Relaxed point defects in SrZnSO (P63mc)

Each is one defect in a periodic cell, named by the atoms that it adds and removes. Nearby atoms may have rearranged, and its site needn't be the most stable one. Unless it was free, the lattice is the bulk crystal's, which may come from another functional.

One interstitial Sr atom (O14S14Sr15Zn14, charge +1, atomic moments summing to 0.5 μB), loosely relaxed in r2SCAN+rVV10:
57
Lattice="9.7471 -3.3765 0 7.7977 6.753 0 0 0 11.4952" pbc="T T T"
Zn 3.89 0.026 0.009
Zn 11.684 0.036 0.01
S 7.79 -2.264 0.81
S 5.868 1.123 0.813
S 13.651 1.14 0.848
S 7.776 4.489 0.833
S 11.683 4.503 0.811
S 1.943 1.146 0.885
S 9.749 1.148 0.865
Sr 9.61 -1.041 2.901
Sr 4.024 2.34 2.868
Sr 9.727 5.539 2.886
Sr 5.8 -1.118 2.988
Sr 11.707 2.27 3.047
Sr 7.796 2.239 3.059
Sr 15.643 2.289 3.06
O 7.724 -0.02 3.837
O 5.866 3.405 3.809
O 9.738 3.391 3.785
O 13.676 3.403 3.784
O 3.812 0.038 3.924
O 11.704 -0.002 3.915
O 9.835 -3.296 3.951
Sr 1.971 1.26 5.036
Zn 7.806 -0.017 5.736
Zn 5.865 3.249 5.701
Zn 13.673 3.39 5.673
Zn 9.641 3.494 5.675
Zn 4.307 -0.19 5.772
Zn 17.194 3.236 5.841
Zn 11.782 0.51 5.855
S 7.832 2.232 6.524
S 15.431 2.083 6.578
S 11.64 2.64 6.56
S 9.648 5.638 6.633
S 6.01 -1.258 6.676
S 9.527 -1.279 6.675
S 4.176 1.983 6.67
Sr 9.772 1.1 8.724
Sr 1.95 1.141 8.834
Sr 13.603 1.083 8.783
Sr 7.794 4.47 8.808
Sr 7.804 -2.305 8.932
Sr 5.897 1.103 8.899
Sr 11.669 4.525 8.898
O 3.897 0.031 9.636
O 7.869 -0.02 9.616
O 11.675 -0.001 9.638
O 9.725 3.327 9.601
O 13.606 3.325 9.611
O 5.825 3.385 9.597
O 7.841 6.707 9.622
Zn 7.839 0.006 11.482
Zn 5.835 3.398 11.466
Zn 9.72 3.365 11.471
Zn 13.62 3.361 11.484
Zn 7.823 6.736 11.492

One interstitial Zn atom (O14S14Sr14Zn15, charge +2), relaxed in r2SCAN+rVV10:
57
Lattice="9.7471 -3.3765 0 7.7977 6.753 0 0 0 11.4952" pbc="T T T"
S 1.945 1.129 0.826
S 5.86 1.104 0.837
S 9.756 1.153 0.844
S 13.651 1.155 0.849
S 7.77 4.504 0.844
S 7.775 -2.253 0.852
S 11.71 4.482 0.85
Sr 9.59 -1.041 2.848
Sr 4.052 2.344 2.847
Sr 9.752 5.446 2.85
Sr 5.72 -1.098 3.145
Sr 7.798 2.248 3.067
Sr 11.734 2.129 3.155
Sr 15.683 2.345 3.15
O 7.725 -0.021 3.84
O 9.795 3.323 3.843
O 5.869 3.444 3.841
O 13.647 3.378 3.837
O 11.695 -0.351 3.981
O 0.303 0.171 3.978
O 3.597 0.174 3.98
Zn 1.949 1.123 4.532
Zn 7.826 0.006 5.728
Zn 5.849 3.338 5.729
Zn 9.717 3.383 5.732
Zn 13.65 3.38 5.731
Zn 3.962 -0.041 5.904
Zn 11.694 0.075 5.905
Zn 17.483 3.332 5.902
S 5.867 -1.133 6.548
S 15.579 2.243 6.545
S 11.7 2.276 6.548
S 9.747 -1.126 6.617
S 7.797 2.25 6.553
S 3.9 2.254 6.617
S 9.746 5.625 6.619
Sr 7.793 -2.246 8.849
Sr 9.741 1.142 8.842
Sr 13.652 1.133 8.848
Sr 7.787 4.495 8.844
Sr 11.695 4.497 8.85
Sr 1.948 1.129 8.912
Sr 5.859 1.126 8.85
O 3.915 -0.011 9.608
O 7.81 0.001 9.609
O 11.696 0.028 9.606
O 5.842 3.372 9.613
O 9.741 3.389 9.613
O 13.647 3.38 9.61
O 17.525 3.367 9.607
Zn 3.903 -0.018 11.485
Zn 7.809 0.002 11.484
Zn 11.701 0.034 11.483
Zn 5.842 3.382 11.488
Zn 9.739 3.392 11.488
Zn 13.649 3.39 11.491
Zn 17.522 3.377 11.484

One interstitial Zn atom (O14S14Sr14Zn15, charge +1, atomic moments summing to 0.6 μB), loosely relaxed in r2SCAN+rVV10:
57
Lattice="9.7471 -3.3765 0 7.7977 6.753 0 0 0 11.4952" pbc="T T T"
Zn 9.744 3.386 -0.001
S 7.775 -2.259 0.843
S 1.949 1.127 0.813
S 5.86 1.107 0.835
S 9.755 1.148 0.842
S 13.65 1.152 0.849
S 7.772 4.496 0.84
S 11.717 4.483 0.847
Sr 9.609 -1.054 2.905
Sr 4.025 2.339 2.901
Sr 9.762 5.473 2.9
Sr 7.795 2.252 3.096
Sr 5.725 -1.099 3.153
Sr 11.738 2.132 3.162
Sr 15.677 2.344 3.156
O 7.717 -0.009 3.842
O 9.793 3.315 3.848
O 5.874 3.449 3.846
O 13.646 3.382 3.844
O 11.693 -0.279 3.92
O 0.245 0.134 3.909
O 3.659 0.143 3.918
Zn 1.951 1.124 4.633
Zn 7.761 0.025 5.74
Zn 9.742 3.342 5.747
Zn 5.873 3.395 5.744
Zn 13.649 3.386 5.741
Zn 0.018 0.015 5.872
Zn 3.879 -0.006 5.879
Zn 11.707 -0.028 5.885
S 5.8 -1.116 6.545
S 11.723 2.208 6.536
S 15.621 2.299 6.536
S 7.788 2.256 6.563
S 9.639 -1.045 6.661
S 4.006 2.302 6.663
S 9.747 5.501 6.675
Sr 7.786 -2.235 8.83
Sr 1.949 1.128 8.823
Sr 5.853 1.13 8.835
Sr 9.743 1.134 8.833
Sr 13.659 1.13 8.83
Sr 7.793 4.493 8.83
Sr 11.69 4.482 8.839
O 3.905 -0.012 9.596
O 7.801 0.009 9.619
O 11.702 0.013 9.599
O 5.848 3.374 9.62
O 9.737 3.377 9.622
O 13.649 3.376 9.601
O 17.531 3.375 9.594
Zn 3.897 -0.016 11.473
Zn 7.807 -0.001 11.492
Zn 11.71 0.015 11.477
Zn 5.837 3.381 11.492
Zn 13.649 3.383 11.48
Zn 17.535 3.379 11.471

O in place of one Sr atom (O15S14Sr13Zn14, charge -2), relaxed in r2SCAN+rVV10:
56
Lattice="9.7471 -3.3765 0 7.7977 6.753 0 0 0 11.4952" pbc="T T T"
Zn 7.791 -0.075 0.004
Zn 17.482 3.385 0.008
S 13.584 1.087 0.744
S 7.718 -2.314 0.786
S 1.914 1.084 0.784
S 5.815 1.099 0.758
S 9.708 1.115 0.754
S 7.735 4.482 0.791
S 11.634 4.477 0.767
Sr 5.871 -1.097 3.006
Sr 3.902 2.191 2.997
Sr 7.856 2.179 3.014
Sr 11.648 2.269 2.996
Sr 15.447 2.184 3.121
Sr 9.651 5.666 3.057
O 5.921 3.25 3.801
O 13.548 3.487 3.844
O 3.86 -0.034 3.852
O 11.688 -0.014 3.949
O 7.621 0.08 3.897
O 9.742 3.393 3.861
O 7.676 6.488 3.868
O 13.001 0.747 4.183
Zn 9.646 -3.333 5.675
Zn 3.872 -0.069 5.734
Zn 7.785 -0.05 5.719
Zn 5.762 3.31 5.67
Zn 13.525 3.316 5.712
Zn 9.651 3.378 5.74
Zn 11.626 -0.045 5.882
S 5.793 -1.173 6.626
S 9.679 -1.167 6.645
S 3.848 2.174 6.624
S 7.743 2.238 6.618
S 11.58 2.232 6.642
S 15.476 2.198 6.566
S 9.684 5.624 6.597
Sr 7.728 -2.294 8.808
Sr 1.889 1.078 8.826
Sr 5.81 1.088 8.809
Sr 9.679 1.103 8.839
Sr 13.578 1.073 8.8
Sr 7.723 4.49 8.772
Sr 11.632 4.477 8.797
O 7.746 -0.052 9.599
O 3.859 -0.032 9.578
O 11.63 -0.047 9.584
O 5.795 3.347 9.576
O 13.569 3.324 9.559
O 17.477 3.346 9.6
O 9.666 3.376 9.567
Zn 11.612 -0.062 11.487
Zn 3.832 -0.007 11.468
Zn 9.673 3.346 11.458
Zn 5.803 3.359 11.467
Zn 13.607 3.362 11.451

O in place of one Sr atom (O15S14Sr13Zn14, charge -4), loosely relaxed in r2SCAN+rVV10:
56
Lattice="9.7471 -3.3765 0 7.7977 6.753 0 0 0 11.4952" pbc="T T T"
Zn 3.933 0.04 0.076
Zn 13.675 3.323 0.075
Zn 5.845 3.379 0.121
Zn 9.698 3.373 0.083
S 5.847 1.129 0.904
S 13.632 1.109 0.901
S 7.792 4.502 0.892
S 11.708 4.494 0.855
S 7.705 -2.289 0.976
S 2.039 1.07 0.978
S 9.76 1.221 0.993
Sr 5.883 -1.115 3.096
Sr 3.87 2.228 3.126
Sr 7.822 2.236 3.12
Sr 11.689 2.217 3.1
Sr 15.593 2.284 3.107
Sr 9.725 5.654 3.08
O 3.895 -0.042 3.947
O 5.843 3.383 3.912
O 9.779 3.396 3.944
O 13.619 3.395 3.943
O 7.567 0.128 4.003
O 11.906 0.127 3.999
O 7.8 6.491 4.007
Zn 9.761 -3.35 5.818
Zn 3.921 -0.019 5.826
Zn 7.818 -0.029 5.811
Zn 11.642 -0.005 5.807
Zn 5.84 3.391 5.79
Zn 9.759 3.41 5.823
Zn 13.612 3.366 5.822
S 5.838 -1.153 6.73
S 9.741 -1.126 6.67
S 3.893 2.252 6.666
S 7.807 2.263 6.67
S 11.674 2.273 6.725
S 15.582 2.269 6.671
S 9.779 5.639 6.727
Sr 5.699 1.18 8.883
Sr 13.768 1.234 8.88
Sr 7.826 4.348 8.9
Sr 7.913 -2.154 9.013
Sr 9.767 0.979 9.011
Sr 1.813 1.187 9.01
Sr 11.693 4.502 8.967
O 11.953 0.124 9.616
O 7.569 0.165 9.624
O 7.771 6.484 9.628
O 3.804 0.005 9.675
O 9.793 3.287 9.682
O 5.842 3.378 9.712
O 13.698 3.458 9.675
O 9.754 -1.112 10.487
Zn 9.743 -2.953 11.426
Zn 8.161 -0.181 11.424
Zn 11.388 -0.189 11.431

O in place of one Sr atom (O15S14Sr13Zn14, charge -1, atomic moments summing to 0.9 μB), loosely relaxed in r2SCAN+rVV10:
56
Lattice="9.7471 -3.3765 0 7.7977 6.753 0 0 0 11.4952" pbc="T T T"
Zn 7.789 -0.093 0.004
Zn 17.458 3.374 0.005
S 13.585 1.082 0.73
S 7.713 -2.316 0.803
S 1.9 1.094 0.778
S 5.813 1.081 0.766
S 9.694 1.117 0.763
S 7.733 4.478 0.811
S 11.635 4.483 0.767
Sr 3.915 2.129 2.882
Sr 11.595 2.319 2.879
Sr 5.88 -1.133 3.04
Sr 7.813 2.192 3.03
Sr 9.646 5.66 3.049
Sr 15.473 2.205 3.08
O 3.865 -0.018 3.832
O 5.812 3.249 3.826
O 9.738 3.372 3.845
O 7.641 0.073 3.866
O 13.488 3.4 3.857
O 7.676 6.495 3.864
O 11.94 0.137 4.1
O 13.178 0.851 4.167
Zn 3.848 -0.072 5.72
Zn 7.785 -0.052 5.694
Zn 5.742 3.313 5.718
Zn 9.648 3.366 5.732
Zn 17.447 3.369 5.684
Zn 13.515 3.312 5.751
Zn 11.604 -0.057 6.045
S 5.79 -1.177 6.581
S 9.675 -1.182 6.625
S 3.838 2.171 6.632
S 7.726 2.237 6.584
S 11.575 2.225 6.646
S 15.47 2.203 6.566
S 9.686 5.61 6.583
Sr 7.723 -2.294 8.796
Sr 1.877 1.066 8.848
Sr 5.814 1.078 8.808
Sr 9.659 1.111 8.845
Sr 13.586 1.078 8.84
Sr 7.723 4.489 8.771
Sr 11.627 4.485 8.804
O 7.743 -0.061 9.603
O 3.86 -0.025 9.574
O 11.615 -0.043 9.57
O 5.806 3.333 9.574
O 13.567 3.336 9.55
O 17.459 3.34 9.602
O 9.664 3.381 9.568
Zn 13.613 3.377 11.436
Zn 3.824 -0.01 11.46
Zn 11.597 -0.046 11.468
Zn 5.833 3.341 11.461
Zn 9.67 3.354 11.454

O in place of one Sr atom (O15S14Sr13Zn14, charge -3, atomic moments summing to 0.9 μB), loosely relaxed in r2SCAN+rVV10:
56
Lattice="9.7471 -3.3765 0 7.7977 6.753 0 0 0 11.4952" pbc="T T T"
Zn 11.504 -0.182 0.01
Zn 9.771 -3.113 0.056
Zn 3.942 0.027 0.077
Zn 13.655 3.329 0.069
Zn 5.845 3.38 0.106
Zn 9.717 3.376 0.066
S 7.723 -2.3 0.941
S 5.874 1.121 0.883
S 13.627 1.104 0.888
S 9.755 1.169 0.899
S 7.803 4.523 0.879
S 11.697 4.486 0.859
S 2.056 1.056 0.994
Sr 5.894 -1.125 3.103
Sr 3.885 2.225 3.147
Sr 7.821 2.235 3.11
Sr 11.676 2.205 3.096
Sr 15.592 2.281 3.12
Sr 9.732 5.658 3.131
O 5.857 3.384 3.923
O 9.768 3.385 3.947
O 13.608 3.38 3.944
O 3.918 -0.042 3.969
O 7.584 0.132 3.999
O 11.899 0.111 3.987
O 7.789 6.514 3.988
Zn 9.74 -3.302 5.794
Zn 3.925 -0.019 5.848
Zn 7.83 -0.014 5.81
Zn 11.633 -0.007 5.797
Zn 5.843 3.4 5.8
Zn 9.746 3.41 5.828
Zn 13.603 3.367 5.825
S 5.847 -1.146 6.725
S 9.739 -1.111 6.702
S 3.897 2.254 6.674
S 7.799 2.281 6.689
S 11.664 2.271 6.72
S 15.577 2.279 6.686
S 9.755 5.654 6.722
Sr 5.736 1.18 8.882
Sr 13.723 1.204 8.866
Sr 7.809 4.43 8.891
Sr 11.69 4.512 8.94
Sr 7.844 -2.163 8.965
Sr 9.74 1.044 8.964
Sr 1.868 1.189 8.956
O 7.62 0.128 9.628
O 3.828 0.013 9.676
O 11.861 0.127 9.652
O 9.759 3.335 9.663
O 5.847 3.399 9.7
O 13.674 3.429 9.668
O 7.76 6.598 9.677
O 9.845 -1.238 10.451
Zn 8.057 -0.166 11.458

O in place of one Sr atom (O15S14Sr13Zn14, charge +1, atomic moments summing to 0.8 μB), loosely relaxed in r2SCAN+rVV10:
56
Lattice="9.7471 -3.3765 0 7.7977 6.753 0 0 0 11.4952" pbc="T T T"
Zn 3.933 0.013 0.002
Zn 7.791 0.007 0.034
Zn 11.637 0 0.026
Zn 5.822 3.356 0.013
Zn 13.615 3.368 0.004
Zn 9.731 -3.318 0.061
S 7.75 -2.247 0.825
S 1.975 1.127 0.805
S 9.724 1.188 0.783
S 7.775 4.513 0.839
S 5.847 1.127 0.924
S 13.603 1.104 0.877
S 11.708 4.517 0.867
Sr 7.827 2.309 3.011
Sr 11.571 2.288 3.013
Sr 15.578 2.261 2.981
Sr 9.77 5.714 2.98
Sr 5.965 -1.162 3.089
Sr 3.779 2.238 3.073
O 9.732 -0.712 3.536
O 3.983 -0.003 3.789
O 13.591 3.328 3.798
O 5.789 3.352 3.782
O 9.705 3.482 3.815
O 10.95 -0.049 3.943
O 8.556 0.004 3.957
O 17.525 3.378 3.964
Zn 3.891 -0.013 5.679
Zn 13.657 3.32 5.689
Zn 5.813 3.402 5.671
Zn 9.713 3.436 5.705
Zn 9.737 -3.311 5.839
Zn 11.469 -0.061 5.91
Zn 7.999 -0.046 5.915
S 5.934 -1.104 6.41
S 3.791 2.292 6.415
S 7.779 2.228 6.484
S 11.653 2.223 6.486
S 15.587 2.242 6.565
S 9.763 5.66 6.566
S 9.73 -1.213 6.856
Sr 5.851 1.136 8.767
Sr 13.622 1.098 8.82
Sr 11.695 4.507 8.788
Sr 7.766 4.519 8.859
Sr 7.765 -2.264 8.957
Sr 1.956 1.094 8.958
Sr 9.724 1.156 8.957
O 3.969 -0.017 9.602
O 7.744 0.021 9.63
O 11.689 0 9.622
O 13.587 3.33 9.605
O 5.821 3.352 9.617
O 9.747 3.451 9.593
O 17.524 3.365 9.659
Zn 9.753 3.425 11.488

O in place of one Zn atom (O15S14Sr14Zn13, charge +2), loosely relaxed in r2SCAN+rVV10:
56
Lattice="9.7471 -3.3765 0 7.7977 6.753 0 0 0 11.4952" pbc="T T T"
Zn 3.937 0.034 0.027
Zn 7.764 0.038 0.008
Zn 11.712 0.03 0.031
Zn 13.614 3.429 0.013
S 7.794 4.641 0.496
S 9.732 1.211 0.833
S 7.647 -2.134 0.869
S 2.114 1.237 0.877
S 5.865 1.219 0.884
S 13.644 1.177 0.854
S 11.683 4.544 0.87
Sr 9.755 -1.145 2.969
Sr 5.84 -1.121 3.146
Sr 11.677 2.262 3.139
Sr 15.584 2.311 3.057
Sr 9.77 5.699 3.07
Sr 7.809 2.192 3.229
Sr 3.896 2.301 3.167
O 9.726 3.447 3.843
O 9.747 -3.361 3.852
O 7.841 -0.075 3.905
O 3.907 0.028 3.913
O 11.637 -0.009 3.892
O 5.877 3.44 3.86
O 13.642 3.367 3.893
Zn 5.84 3.403 5.746
Zn 9.765 3.419 5.731
Zn 7.8 6.751 5.73
Zn 7.855 -0.116 5.786
Zn 3.92 0.013 5.795
Zn 11.637 -0.038 5.773
Zn 13.65 3.355 5.775
S 7.812 2.203 6.51
S 5.866 -1.157 6.606
S 11.673 2.246 6.567
S 3.892 2.268 6.592
S 15.613 2.265 6.636
S 9.738 5.648 6.628
S 9.758 -1.204 6.715
Sr 7.791 4.284 8.652
Sr 5.852 1.083 8.759
Sr 9.755 1.09 8.8
Sr 13.601 1.131 8.783
Sr 11.713 4.513 8.767
Sr 7.803 -2.294 9.02
Sr 1.956 1.08 9.025
O 5.805 3.347 9.543
O 9.773 3.362 9.548
O 3.94 -0.012 9.639
O 7.797 0.003 9.62
O 11.688 -0.012 9.642
O 13.615 3.37 9.626
O 7.801 6.374 9.953
Zn 5.661 3.334 11.404
Zn 9.923 3.357 11.408
O 7.797 6.216 11.401

O in place of one Zn atom (O15S14Sr14Zn13, charge -2), loosely relaxed in r2SCAN+rVV10:
56
Lattice="9.7471 -3.3765 0 7.7977 6.753 0 0 0 11.4952" pbc="T T T"
Zn 11.769 -0.06 0.015
Zn 3.831 0.009 0.012
Zn 7.78 -0.039 0.025
Zn 13.647 3.457 0.024
S 7.806 4.287 0.401
S 1.996 1.147 0.847
S 5.815 1.116 0.81
S 9.801 1.09 0.798
S 13.688 1.168 0.842
S 7.72 -2.212 0.854
S 11.638 4.499 0.86
O 7.806 4.835 1.934
Sr 7.797 2.402 2.93
Sr 5.863 -1.061 3.046
Sr 9.744 -1.101 2.97
Sr 3.893 2.289 3.03
Sr 11.689 2.273 3.046
Sr 15.618 2.347 3.134
Sr 9.718 5.723 3.164
O 11.685 0.026 3.845
O 7.821 0.108 3.791
O 5.828 3.41 3.85
O 3.943 0.07 3.858
O 9.77 3.39 3.855
O 13.587 3.448 3.855
O 9.732 -3.234 3.995
Zn 3.936 0.035 5.736
Zn 11.675 0.006 5.727
Zn 7.841 0.08 5.67
Zn 5.839 3.392 5.727
Zn 9.743 3.381 5.733
Zn 13.627 3.422 5.736
Zn 9.733 -3.297 5.879
S 9.791 5.644 6.54
S 5.889 -1.081 6.565
S 9.732 -1.026 6.607
S 3.885 2.283 6.584
S 7.794 2.29 6.58
S 11.699 2.272 6.573
S 15.545 2.273 6.557
Sr 5.85 1.116 8.798
Sr 9.757 1.104 8.833
Sr 13.635 1.166 8.805
Sr 7.797 4.537 8.805
Sr 11.703 4.523 8.774
Sr 7.811 -2.241 8.934
Sr 1.942 1.117 8.921
O 9.744 -3.368 9.165
O 5.795 3.357 9.524
O 9.796 3.358 9.517
O 3.941 -0.029 9.612
O 11.728 0.041 9.617
O 7.795 0.061 9.628
O 13.595 3.387 9.623
Zn 5.742 3.31 11.416
Zn 9.856 3.286 11.409

O in place of one Zn atom (O15S14Sr14Zn13, charge -4), loosely relaxed in r2SCAN+rVV10:
56
Lattice="9.7471 -3.3765 0 7.7977 6.753 0 0 0 11.4952" pbc="T T T"
Zn 7.788 -0.076 0.071
Zn 11.715 -0.086 0.078
Zn 3.853 0.046 0.089
Zn 5.937 3.422 0.066
Zn 9.665 3.418 0.067
Zn 13.719 3.437 0.066
S 5.855 1.135 0.866
S 9.764 1.095 0.876
S 13.672 1.152 0.875
S 11.665 4.5 0.883
S 7.686 -2.18 1.033
S 2.059 1.176 1.025
S 7.803 4.382 1.038
Sr 11.698 2.246 3.016
Sr 5.835 -1.117 3.091
Sr 9.755 -1.14 3.145
Sr 3.911 2.249 3.088
Sr 7.783 2.243 3.097
Sr 15.608 2.28 3.143
Sr 9.725 5.618 3.162
O 3.905 0.014 3.858
O 7.772 0.002 3.856
O 11.738 0.036 3.854
O 9.763 3.304 3.859
O 5.845 3.376 3.86
O 13.587 3.39 3.861
O 9.749 -3.371 4.051
Zn 3.996 -0.084 5.758
Zn 11.734 0.049 5.758
Zn 7.8 0.132 5.754
Zn 9.788 3.293 5.761
Zn 5.721 3.356 5.759
Zn 13.573 3.383 5.763
Zn 9.757 -3.356 5.916
S 9.741 -0.748 6.537
S 10.068 5.416 6.537
S 5.953 -1.118 6.62
S 15.283 2.105 6.558
S 3.847 2.157 6.617
S 7.725 2.354 6.612
S 11.707 2.235 6.664
O 0.043 0.025 7.725
Sr 5.847 1.121 8.876
Sr 13.627 1.082 8.892
Sr 9.726 1.163 8.885
Sr 11.742 4.503 8.879
Sr 8.025 -2.385 9.045
Sr 7.798 4.764 9.03
Sr 1.724 0.98 9.116
O 3.918 -0.016 9.689
O 7.802 0.01 9.673
O 11.653 0.001 9.682
O 13.665 3.338 9.673
O 5.846 3.368 9.669
O 9.77 3.414 9.673
O 7.765 6.726 10.264

O in place of one Zn atom (O15S14Sr14Zn13, charge +1, atomic moments summing to 0.7 μB), loosely relaxed in r2SCAN+rVV10:
56
Lattice="9.7471 -3.3765 0 7.7977 6.753 0 0 0 11.4952" pbc="T T T"
Zn 11.716 0.034 0.038
Zn 3.947 0.055 0.037
Zn 7.768 0.058 0.008
Zn 13.617 3.444 0.022
S 7.792 4.632 0.506
S 9.732 1.218 0.833
S 7.662 -2.124 0.86
S 2.103 1.234 0.88
S 5.873 1.234 0.884
S 13.64 1.189 0.857
S 11.68 4.552 0.861
Sr 9.753 -1.15 2.966
Sr 15.586 2.309 3.044
Sr 5.842 -1.127 3.14
Sr 11.682 2.258 3.134
Sr 9.765 5.694 3.059
Sr 7.809 2.19 3.233
Sr 3.895 2.297 3.166
O 9.746 -3.364 3.849
O 9.732 3.444 3.842
O 7.841 -0.077 3.905
O 3.902 0.021 3.906
O 11.633 -0.009 3.89
O 5.878 3.441 3.856
O 13.646 3.364 3.89
Zn 5.835 3.399 5.745
Zn 9.764 3.412 5.733
Zn 7.8 6.75 5.73
Zn 7.845 -0.127 5.79
Zn 3.901 -0.008 5.792
Zn 11.647 -0.05 5.775
Zn 13.653 3.347 5.776
S 7.81 2.199 6.512
S 5.861 -1.162 6.612
S 11.674 2.242 6.567
S 3.891 2.256 6.592
S 15.615 2.262 6.634
S 9.732 5.642 6.632
S 9.758 -1.206 6.716
Sr 7.789 4.285 8.651
Sr 5.844 1.087 8.76
Sr 9.762 1.089 8.8
Sr 13.604 1.128 8.786
Sr 11.711 4.518 8.778
Sr 7.805 -2.295 9.032
Sr 1.959 1.076 9.032
O 5.805 3.347 9.543
O 9.772 3.358 9.541
O 3.944 -0.01 9.644
O 7.799 0.007 9.614
O 11.69 -0.016 9.643
O 13.614 3.37 9.627
O 7.802 6.369 9.94
Zn 5.674 3.367 11.411
Zn 9.901 3.376 11.408
O 7.805 6.219 11.397

O in place of one Zn atom (O15S14Sr14Zn13, charge -1, atomic moments summing to 0.8 μB), loosely relaxed in r2SCAN+rVV10:
56
Lattice="9.7471 -3.3765 0 7.7977 6.753 0 0 0 11.4952" pbc="T T T"
Zn 7.769 0.011 0.009
Zn 11.753 -0.011 0.03
Zn 3.9 0.069 0.033
Zn 13.629 3.465 0.014
S 7.797 4.416 0.312
S 7.705 -2.183 0.825
S 2.023 1.175 0.837
S 5.869 1.215 0.839
S 9.764 1.18 0.799
S 13.683 1.192 0.838
S 11.637 4.538 0.851
O 7.804 4.791 1.847
Sr 9.746 -1.112 2.916
Sr 5.87 -1.073 3.049
Sr 3.885 2.308 3.051
Sr 7.798 2.341 3.086
Sr 11.684 2.276 3.059
Sr 15.601 2.351 3.114
Sr 9.744 5.727 3.133
O 7.841 0.041 3.829
O 9.741 -3.255 3.926
O 11.652 0.022 3.853
O 3.95 0.073 3.858
O 5.824 3.439 3.858
O 9.773 3.427 3.85
O 13.593 3.44 3.855
Zn 3.942 0.04 5.738
Zn 7.851 -0.023 5.711
Zn 11.646 -0.008 5.735
Zn 5.794 3.407 5.739
Zn 9.767 3.409 5.731
Zn 13.623 3.419 5.736
Zn 9.739 -3.312 5.8
S 7.796 2.254 6.502
S 5.879 -1.104 6.586
S 3.865 2.277 6.594
S 11.692 2.271 6.567
S 15.563 2.293 6.57
S 9.777 5.668 6.558
S 9.745 -1.109 6.673
Sr 7.791 4.432 8.653
Sr 5.863 1.103 8.761
Sr 9.764 1.097 8.805
Sr 13.609 1.158 8.784
Sr 11.716 4.54 8.769
Sr 7.836 -2.288 9.037
Sr 1.926 1.084 9.035
O 5.8 3.355 9.477
O 9.784 3.363 9.466
O 7.803 6.581 9.494
O 3.964 -0.004 9.633
O 7.805 0.044 9.611
O 11.712 0.028 9.631
O 13.59 3.381 9.614
Zn 9.89 3.339 11.347
Zn 5.688 3.352 11.357

O in place of one Zn atom (O15S14Sr14Zn13, charge -3, atomic moments summing to 0.9 μB), loosely relaxed in r2SCAN+rVV10:
56
Lattice="9.7471 -3.3765 0 7.7977 6.753 0 0 0 11.4952" pbc="T T T"
Zn 7.798 -0.07 0.071
Zn 11.729 -0.05 0.087
Zn 3.864 0.038 0.094
Zn 5.921 3.417 0.068
Zn 9.676 3.389 0.068
Zn 13.692 3.439 0.067
S 5.859 1.133 0.858
S 9.764 1.092 0.882
S 13.675 1.157 0.879
S 11.661 4.501 0.883
S 7.722 -2.208 0.97
S 2.023 1.165 0.959
S 7.804 4.423 0.972
Sr 11.701 2.246 3.037
Sr 5.845 -1.121 3.069
Sr 3.907 2.246 3.064
Sr 7.787 2.25 3.07
Sr 9.752 -1.166 3.181
Sr 15.63 2.282 3.172
Sr 9.709 5.635 3.184
O 3.913 0.013 3.864
O 7.771 0.011 3.86
O 11.738 0.023 3.857
O 9.755 3.318 3.858
O 5.845 3.365 3.866
O 13.603 3.392 3.864
O 0.001 -0.001 4.136
Zn 3.973 -0.056 5.76
Zn 11.732 0.037 5.755
Zn 7.797 0.103 5.754
Zn 5.748 3.349 5.76
Zn 9.776 3.311 5.753
Zn 13.592 3.382 5.759
Zn 0.007 0.007 6.051
S 9.744 -0.833 6.53
S 9.99 5.464 6.536
S 5.923 -1.121 6.63
S 15.354 2.132 6.556
S 3.858 2.182 6.64
S 11.705 2.242 6.644
S 7.745 2.327 6.627
O 0.038 0.029 7.963
Sr 5.848 1.123 8.883
Sr 9.74 1.144 8.868
Sr 13.634 1.108 8.881
Sr 11.716 4.5 8.869
Sr 7.897 -2.305 8.975
Sr 7.795 4.614 8.959
Sr 1.846 1.06 9.077
O 3.927 -0.024 9.689
O 7.807 0.021 9.668
O 11.676 0.023 9.684
O 5.832 3.369 9.666
O 9.765 3.388 9.667
O 13.644 3.356 9.667
O 17.501 3.342 10.147

S in place of one Sr atom (O14S15Sr13Zn14, charge +2), relaxed in r2SCAN+rVV10:
56
Lattice="9.7471 -3.3765 0 7.7977 6.753 0 0 0 11.4952" pbc="T T T"
Zn 9.747 -3.366 0.039
Zn 7.821 -0.005 0.042
Zn 11.696 -0.02 0.041
Zn 5.846 3.38 0.011
S 7.756 -2.28 0.806
S 1.996 1.092 0.804
S 9.752 1.171 0.805
S 5.869 1.12 0.898
S 13.634 1.112 0.9
S 7.793 4.516 0.897
S 11.699 4.498 0.89
Sr 5.9 -1.195 3.018
Sr 3.863 2.234 3.014
Sr 7.825 2.233 3.012
Sr 11.607 2.242 3.026
Sr 15.595 2.291 3.012
Sr 9.78 5.706 3.026
S 9.744 -1.121 3.324
O 5.844 3.381 3.748
O 3.973 -0.001 3.773
O 13.606 3.315 3.777
O 9.706 3.441 3.778
O 9.761 -2.57 3.937
O 8.481 -0.411 3.937
O 10.992 -0.383 3.936
Zn 5.84 3.392 5.636
Zn 3.935 0.021 5.664
Zn 13.647 3.345 5.669
Zn 9.713 3.391 5.67
Zn 9.766 -3.196 5.932
Zn 7.941 -0.088 5.933
Zn 11.536 -0.081 5.933
S 5.908 -1.123 6.426
S 7.786 2.195 6.426
S 11.664 2.21 6.431
S 3.841 2.295 6.419
S 15.657 2.292 6.426
S 9.727 5.687 6.429
S 9.743 -1.118 6.927
Sr 5.864 1.137 8.811
Sr 13.641 1.111 8.806
Sr 7.779 4.515 8.809
Sr 11.696 4.505 8.759
Sr 7.759 -2.255 8.999
Sr 1.974 1.098 8.998
Sr 9.758 1.165 9.001
O 3.977 -0.039 9.595
O 7.773 0.031 9.642
O 11.734 0.008 9.641
O 13.571 3.332 9.593
O 5.844 3.381 9.615
O 9.744 3.469 9.596
O 7.785 6.72 9.639
Zn 3.95 -0.035 11.49
Zn 9.755 3.427 11.49
Zn 13.601 3.356 11.486
